Relaxed structures from a DFT study of the fcc Rh(111) / 7 atomic planes of hcp Ru(0001) / fcc Rh(111) junction

They can include metastable forms and reference structures, such as a clean host or a free molecule. Learned potentials proposed many of the starting structures, and made any amorphous part.

The stack (Rh40Ru28), relaxed in r2SCAN under constraints:
68
Lattice="5.3861 0 0 -2.693 4.6645 0 0 0 48" pbc="T T F"
Rh 0 1.555 6.5
Rh 2.693 1.555 6.5
Rh -1.347 3.887 6.5
Rh 1.347 3.887 6.5
Rh 1.347 0.777 8.692
Rh 4.04 0.777 8.692
Rh 0 3.11 8.692
Rh 2.693 3.11 8.692
Rh 0.001 0.002 10.86
Rh 2.694 0.002 10.86
Rh -1.345 2.334 10.86
Rh 1.348 2.334 10.86
Rh -0.001 1.557 13.06
Rh 2.692 1.557 13.06
Rh -1.347 3.889 13.06
Rh 1.346 3.889 13.06
Rh 1.346 0.782 15.277
Rh 4.039 0.782 15.277
Rh 0 3.115 15.277
Rh 2.693 3.115 15.277
Ru 0.001 1.56 17.438
Ru 2.694 1.56 17.438
Ru -1.346 3.892 17.438
Ru 1.347 3.892 17.438
Ru 1.349 0.782 19.542
Ru 4.042 0.782 19.542
Ru 0.002 3.114 19.542
Ru 2.695 3.114 19.542
Ru 0.002 1.558 21.68
Ru 2.695 1.558 21.68
Ru -1.344 3.89 21.68
Ru 1.349 3.89 21.68
Ru 1.349 0.78 23.82
Ru 4.042 0.78 23.82
Ru 0.003 3.113 23.82
Ru 2.696 3.113 23.82
Ru 0.002 1.558 25.96
Ru 2.695 1.558 25.96
Ru -1.345 3.89 25.96
Ru 1.349 3.89 25.96
Ru 1.349 0.782 28.097
Ru 4.042 0.782 28.097
Ru 0.002 3.114 28.097
Ru 2.695 3.114 28.097
Ru 0 1.56 30.201
Ru 2.693 1.56 30.201
Ru -1.346 3.892 30.201
Ru 1.347 3.892 30.201
Rh 1.346 0.782 32.362
Rh 4.039 0.782 32.362
Rh 0 3.115 32.362
Rh 2.693 3.115 32.362
Rh -0.001 1.557 34.578
Rh 2.692 1.557 34.578
Rh -1.347 3.889 34.578
Rh 1.346 3.889 34.578
Rh 0.001 0.001 36.779
Rh 2.694 0.001 36.779
Rh -1.345 2.334 36.779
Rh 1.348 2.334 36.779
Rh 1.346 0.777 38.947
Rh 4.039 0.777 38.947
Rh 0 3.109 38.947
Rh 2.693 3.109 38.947
Rh 0 1.554 41.138
Rh 2.693 1.554 41.138
Rh -1.347 3.886 41.138
Rh 1.346 3.886 41.138

The stack (Rh40Ru28), relaxed in r2SCAN under constraints:
68
Lattice="5.3861 0 0 -2.693 4.6645 0 0 0 48" pbc="T T F"
Rh 0 1.555 6.5
Rh 2.693 1.555 6.5
Rh -1.347 3.887 6.5
Rh 1.347 3.887 6.5
Rh 1.347 0.777 8.692
Rh 4.04 0.777 8.692
Rh 0 3.11 8.692
Rh 2.693 3.11 8.692
Rh 0.002 0 10.853
Rh 2.695 0 10.853
Rh -1.344 2.332 10.853
Rh 1.349 2.332 10.853
Rh 0.002 1.557 13.058
Rh 2.695 1.557 13.058
Rh -1.345 3.889 13.058
Rh 1.348 3.889 13.058
Rh 0.001 0.002 15.296
Rh 2.694 0.002 15.296
Rh -1.346 2.334 15.296
Rh 1.347 2.334 15.296
Ru 1.348 0.778 17.45
Ru 4.041 0.778 17.45
Ru 0.002 3.11 17.45
Ru 2.695 3.11 17.45
Ru 0.003 0 19.559
Ru 2.696 0 19.559
Ru -1.343 2.332 19.559
Ru 1.35 2.332 19.559
Ru 1.35 0.776 21.694
Ru 4.043 0.776 21.694
Ru 0.004 3.108 21.694
Ru 2.697 3.108 21.694
Ru -1.343 2.331 23.833
Ru 1.35 2.331 23.833
Ru -2.689 4.663 23.833
Ru 0.004 4.663 23.833
Ru 1.35 0.775 25.975
Ru 4.043 0.775 25.975
Ru 0.003 3.108 25.975
Ru 2.696 3.108 25.975
Ru 0.003 0 28.112
Ru 2.696 0 28.112
Ru -1.343 2.332 28.112
Ru 1.35 2.332 28.112
Ru 1.348 0.778 30.214
Ru 4.041 0.778 30.214
Ru 0.002 3.11 30.214
Ru 2.695 3.11 30.214
Rh 0.001 0.001 32.376
Rh 2.694 0.001 32.376
Rh -1.346 2.333 32.376
Rh 1.347 2.333 32.376
Rh 1.347 0.776 34.592
Rh 4.04 0.776 34.592
Rh 0 3.108 34.592
Rh 2.693 3.108 34.592
Rh 0.002 1.553 36.793
Rh 2.695 1.553 36.793
Rh -1.345 3.885 36.793
Rh 1.349 3.885 36.793
Rh 1.347 2.329 38.961
Rh 4.04 2.329 38.961
Rh 0.001 4.661 38.961
Rh 2.694 4.661 38.961
Rh 1.347 0.774 41.153
Rh 4.04 0.774 41.153
Rh 0.001 3.106 41.153
Rh 2.694 3.106 41.153

The stack (Rh40Ru28), relaxed in r2SCAN under constraints:
68
Lattice="5.3861 0 0 -2.693 4.6645 0 0 0 48" pbc="T T F"
Rh 0 1.555 6.5
Rh 2.693 1.555 6.5
Rh -1.347 3.887 6.5
Rh 1.347 3.887 6.5
Rh 1.347 0.777 8.692
Rh 4.04 0.777 8.692
Rh 0 3.11 8.692
Rh 2.693 3.11 8.692
Rh 0.002 0.002 10.858
Rh 2.695 0.002 10.858
Rh -1.344 2.334 10.858
Rh 1.349 2.334 10.858
Rh 0 1.557 13.058
Rh 2.693 1.557 13.058
Rh -1.346 3.89 13.058
Rh 1.347 3.89 13.058
Rh 1.346 0.782 15.287
Rh 4.039 0.782 15.287
Rh -0.001 3.115 15.287
Rh 2.692 3.115 15.287
Ru -0.002 0.007 17.45
Ru 2.691 0.007 17.45
Ru -1.348 2.339 17.45
Ru 1.345 2.339 17.45
Ru 1.343 0.785 19.557
Ru 4.036 0.785 19.557
Ru -0.004 3.118 19.557
Ru 2.689 3.118 19.557
Ru -0.004 0.009 21.692
Ru 2.689 0.009 21.692
Ru -1.35 2.342 21.692
Ru 1.343 2.342 21.692
Ru 1.342 0.787 23.831
Ru 4.035 0.787 23.831
Ru -0.004 3.119 23.831
Ru 2.689 3.119 23.831
Ru -0.004 0.01 25.972
Ru 2.689 0.01 25.972
Ru -1.35 2.342 25.972
Ru 1.343 2.342 25.972
Ru 1.342 0.786 28.109
Ru 4.035 0.786 28.109
Ru -0.004 3.118 28.109
Ru 2.689 3.118 28.109
Ru -0.002 0.007 30.212
Ru 2.691 0.007 30.212
Ru -1.349 2.34 30.212
Ru 1.344 2.34 30.212
Rh 1.344 0.785 32.373
Rh 4.037 0.785 32.373
Rh -0.002 3.117 32.373
Rh 2.691 3.117 32.373
Rh -0.002 0.011 34.59
Rh 2.691 0.011 34.59
Rh -1.348 2.343 34.59
Rh 1.345 2.343 34.59
Rh -0.004 1.566 36.79
Rh 2.689 1.566 36.79
Rh -1.35 3.898 36.79
Rh 1.343 3.898 36.79
Rh 1.344 0.791 38.958
Rh 4.037 0.791 38.958
Rh -0.003 3.123 38.958
Rh 2.69 3.123 38.958
Rh -0.003 0.013 41.149
Rh 2.69 0.013 41.149
Rh -1.349 2.346 41.149
Rh 1.344 2.346 41.149

The stack (Rh40Ru28), relaxed in r2SCAN under constraints:
68
Lattice="5.3861 0 0 -2.693 4.6645 0 0 0 48" pbc="T T F"
Rh 0 1.555 6.5
Rh 2.693 1.555 6.5
Rh -1.347 3.887 6.5
Rh 1.347 3.887 6.5
Rh 1.347 0.777 8.692
Rh 4.04 0.777 8.692
Rh 0 3.11 8.692
Rh 2.693 3.11 8.692
Rh 0.001 0.001 10.86
Rh 2.694 0.001 10.86
Rh -1.345 2.334 10.86
Rh 1.348 2.334 10.86
Rh -0.001 1.556 13.06
Rh 2.692 1.556 13.06
Rh -1.347 3.889 13.06
Rh 1.346 3.889 13.06
Rh 1.346 0.781 15.277
Rh 4.039 0.781 15.277
Rh 0 3.114 15.277
Rh 2.693 3.114 15.277
Ru 0 1.559 17.438
Ru 2.693 1.559 17.438
Ru -1.346 3.891 17.438
Ru 1.347 3.891 17.438
Ru 1.349 0.78 19.542
Ru 4.042 0.78 19.542
Ru 0.002 3.112 19.542
Ru 2.695 3.112 19.542
Ru 0.002 1.556 21.68
Ru 2.695 1.556 21.68
Ru -1.345 3.888 21.68
Ru 1.349 3.888 21.68
Ru 1.349 0.779 23.819
Ru 4.042 0.779 23.819
Ru 0.003 3.111 23.819
Ru 2.696 3.111 23.819
Ru 0.002 1.557 25.958
Ru 2.695 1.557 25.958
Ru -1.344 3.889 25.958
Ru 1.349 3.889 25.958
Ru 1.348 0.78 28.098
Ru 4.041 0.78 28.098
Ru 0.002 3.113 28.098
Ru 2.695 3.113 28.098
Ru 0.001 1.559 30.203
Ru 2.694 1.559 30.203
Ru -1.346 3.891 30.203
Ru 1.347 3.891 30.203
Rh 1.347 0.782 32.352
Rh 4.04 0.782 32.352
Rh 0 3.114 32.352
Rh 2.693 3.114 32.352
Rh 0.001 1.561 34.577
Rh 2.694 1.561 34.577
Rh -1.346 3.893 34.577
Rh 1.347 3.893 34.577
Rh 1.348 0.786 36.777
Rh 4.041 0.786 36.777
Rh 0.001 3.118 36.777
Rh 2.694 3.118 36.777
Rh 0.003 0.01 38.943
Rh 2.696 0.01 38.943
Rh -1.343 2.342 38.943
Rh 1.35 2.342 38.943
Rh 0.003 1.565 41.135
Rh 2.696 1.565 41.135
Rh -1.343 3.897 41.135
Rh 1.35 3.897 41.135

The stack (Rh40Ru28), relaxed in r2SCAN under constraints:
68
Lattice="5.3861 0 0 -2.693 4.6645 0 0 0 48" pbc="T T F"
Rh 0 1.555 6.5
Rh 2.693 1.555 6.5
Rh -1.347 3.887 6.5
Rh 1.347 3.887 6.5
Rh 1.347 0.777 8.692
Rh 4.04 0.777 8.692
Rh 0 3.11 8.692
Rh 2.693 3.11 8.692
Rh 0.001 0.001 10.86
Rh 2.694 0.001 10.86
Rh -1.345 2.334 10.86
Rh 1.348 2.334 10.86
Rh -0.001 1.556 13.06
Rh 2.692 1.556 13.06
Rh -1.347 3.889 13.06
Rh 1.346 3.889 13.06
Rh 1.346 0.782 15.277
Rh 4.039 0.782 15.277
Rh 0 3.114 15.277
Rh 2.693 3.114 15.277
Ru 0 1.559 17.438
Ru 2.693 1.559 17.438
Ru -1.347 3.891 17.438
Ru 1.346 3.891 17.438
Ru 1.348 0.781 19.541
Ru 4.041 0.781 19.541
Ru 0.002 3.113 19.541
Ru 2.695 3.113 19.541
Ru 0.001 1.557 21.678
Ru 2.694 1.557 21.678
Ru -1.345 3.889 21.678
Ru 1.348 3.889 21.678
Ru 1.348 0.78 23.819
Ru 4.041 0.78 23.819
Ru 0.002 3.112 23.819
Ru 2.695 3.112 23.819
Ru 0.001 1.557 25.958
Ru 2.694 1.557 25.958
Ru -1.345 3.89 25.958
Ru 1.348 3.89 25.958
Ru 1.348 0.781 28.093
Ru 4.041 0.781 28.093
Ru 0.001 3.114 28.093
Ru 2.694 3.114 28.093
Ru -0.001 1.56 30.2
Ru 2.692 1.56 30.2
Ru -1.348 3.893 30.2
Ru 1.345 3.893 30.2
Rh 1.345 0.785 32.363
Rh 4.038 0.785 32.363
Rh -0.002 3.117 32.363
Rh 2.691 3.117 32.363
Rh -0.003 0.01 34.592
Rh 2.69 0.01 34.592
Rh -1.35 2.342 34.592
Rh 1.343 2.342 34.592
Rh -0.005 1.566 36.792
Rh 2.688 1.566 36.792
Rh -1.351 3.898 36.792
Rh 1.342 3.898 36.792
Rh 1.344 0.791 38.958
Rh 4.037 0.791 38.958
Rh -0.002 3.123 38.958
Rh 2.691 3.123 38.958
Rh -0.002 0.014 41.15
Rh 2.691 0.014 41.15
Rh -1.349 2.346 41.15
Rh 1.344 2.346 41.15

The stack (Rh40Ru28), relaxed in r2SCAN under constraints:
68
Lattice="5.3861 0 0 -2.693 4.6645 0 0 0 48" pbc="T T F"
Rh 0 1.555 6.5
Rh 2.693 1.555 6.5
Rh -1.347 3.887 6.5
Rh 1.347 3.887 6.5
Rh 1.347 0.777 8.692
Rh 4.04 0.777 8.692
Rh 0 3.11 8.692
Rh 2.693 3.11 8.692
Rh 0.002 0.001 10.858
Rh 2.695 0.001 10.858
Rh -1.344 2.334 10.858
Rh 1.349 2.334 10.858
Rh 0 1.557 13.058
Rh 2.693 1.557 13.058
Rh -1.346 3.889 13.058
Rh 1.347 3.889 13.058
Rh 1.345 0.781 15.287
Rh 4.038 0.781 15.287
Rh -0.001 3.114 15.287
Rh 2.692 3.114 15.287
Ru -0.002 0.005 17.451
Ru 2.691 0.005 17.451
Ru -1.348 2.338 17.451
Ru 1.345 2.338 17.451
Ru 1.343 0.784 19.557
Ru 4.036 0.784 19.557
Ru -0.004 3.116 19.557
Ru 2.689 3.116 19.557
Ru -0.004 0.008 21.691
Ru 2.689 0.008 21.691
Ru -1.35 2.34 21.691
Ru 1.343 2.34 21.691
Ru 1.342 0.786 23.832
Ru 4.035 0.786 23.832
Ru -0.004 3.118 23.832
Ru 2.689 3.118 23.832
Ru -0.004 0.008 25.972
Ru 2.689 0.008 25.972
Ru -1.35 2.34 25.972
Ru 1.343 2.34 25.972
Ru 1.343 0.784 28.106
Ru 4.036 0.784 28.106
Ru -0.004 3.116 28.106
Ru 2.689 3.116 28.106
Ru -0.002 0.006 30.213
Ru 2.691 0.006 30.213
Ru -1.348 2.338 30.213
Ru 1.345 2.338 30.213
Rh 1.345 0.782 32.376
Rh 4.038 0.782 32.376
Rh -0.001 3.114 32.376
Rh 2.692 3.114 32.376
Rh 0 1.557 34.605
Rh 2.693 1.557 34.605
Rh -1.347 3.89 34.605
Rh 1.346 3.89 34.605
Rh 0.002 0.002 36.805
Rh 2.695 0.002 36.805
Rh -1.345 2.334 36.805
Rh 1.348 2.334 36.805
Rh 1.346 0.778 38.971
Rh 4.039 0.778 38.971
Rh -0.001 3.11 38.971
Rh 2.692 3.11 38.971
Rh -0.001 1.556 41.163
Rh 2.692 1.556 41.163
Rh -1.347 3.888 41.163
Rh 1.346 3.888 41.163

One of the parted halves (Rh20Ru28), relaxed in r2SCAN with the first 8 atoms held:
48
Lattice="5.3861 0 0 -2.693 4.6645 0 0 0 48" pbc="T T F"
Rh 0 1.555 6.5
Rh 2.693 1.555 6.5
Rh -1.347 3.887 6.5
Rh 1.347 3.887 6.5
Rh 1.347 0.777 8.692
Rh 4.04 0.777 8.692
Rh 0 3.11 8.692
Rh 2.693 3.11 8.692
Rh 0.004 0.002 10.857
Rh 2.697 0.002 10.857
Rh -1.343 2.334 10.857
Rh 1.35 2.334 10.857
Rh 0.005 1.557 13.058
Rh 2.697 1.557 13.058
Rh -1.342 3.889 13.058
Rh 1.351 3.889 13.058
Rh 1.353 0.781 15.286
Rh 4.045 0.781 15.286
Rh 0.006 3.113 15.286
Rh 2.699 3.113 15.286
Ru 0.007 0.005 17.451
Ru 2.7 0.004 17.451
Ru -1.34 2.336 17.451
Ru 1.354 2.336 17.451
Ru 1.352 0.783 19.558
Ru 4.045 0.783 19.558
Ru 0.005 3.115 19.558
Ru 2.698 3.115 19.558
Ru 0.005 0.007 21.691
Ru 2.698 0.007 21.691
Ru -1.341 2.339 21.691
Ru 1.352 2.339 21.691
Ru 1.353 0.784 23.834
Ru 4.046 0.784 23.834
Ru 0.006 3.116 23.833
Ru 2.699 3.116 23.834
Ru 0.007 0.007 25.978
Ru 2.7 0.006 25.978
Ru -1.34 2.339 25.978
Ru 1.353 2.339 25.977
Ru 1.353 0.78 28.118
Ru 4.045 0.781 28.118
Ru 0.006 3.112 28.118
Ru 2.699 3.113 28.117
Ru 0.009 0.003 30.17
Ru 2.698 0.002 30.169
Ru -1.338 2.336 30.17
Ru 1.353 2.332 30.169

One of the parted halves (Rh20), relaxed in r2SCAN with the first 8 atoms held:
20
Lattice="5.3861 0 0 -2.693 4.6645 0 0 0 48" pbc="T T F"
Rh 1.346 0.778 38.971
Rh 4.039 0.778 38.971
Rh -0.001 3.11 38.971
Rh 2.692 3.11 38.971
Rh -0.001 1.556 41.163
Rh 2.692 1.556 41.163
Rh -1.347 3.888 41.163
Rh 1.346 3.888 41.163
Rh 1.345 0.774 32.452
Rh 4.037 0.774 32.452
Rh -0.002 3.107 32.451
Rh 2.691 3.106 32.452
Rh 0.001 1.557 34.6
Rh 2.694 1.556 34.601
Rh -1.345 3.889 34.6
Rh 1.347 3.888 34.6
Rh 0 0.001 36.789
Rh 2.693 0.002 36.789
Rh -1.346 2.334 36.788
Rh 1.347 2.334 36.788
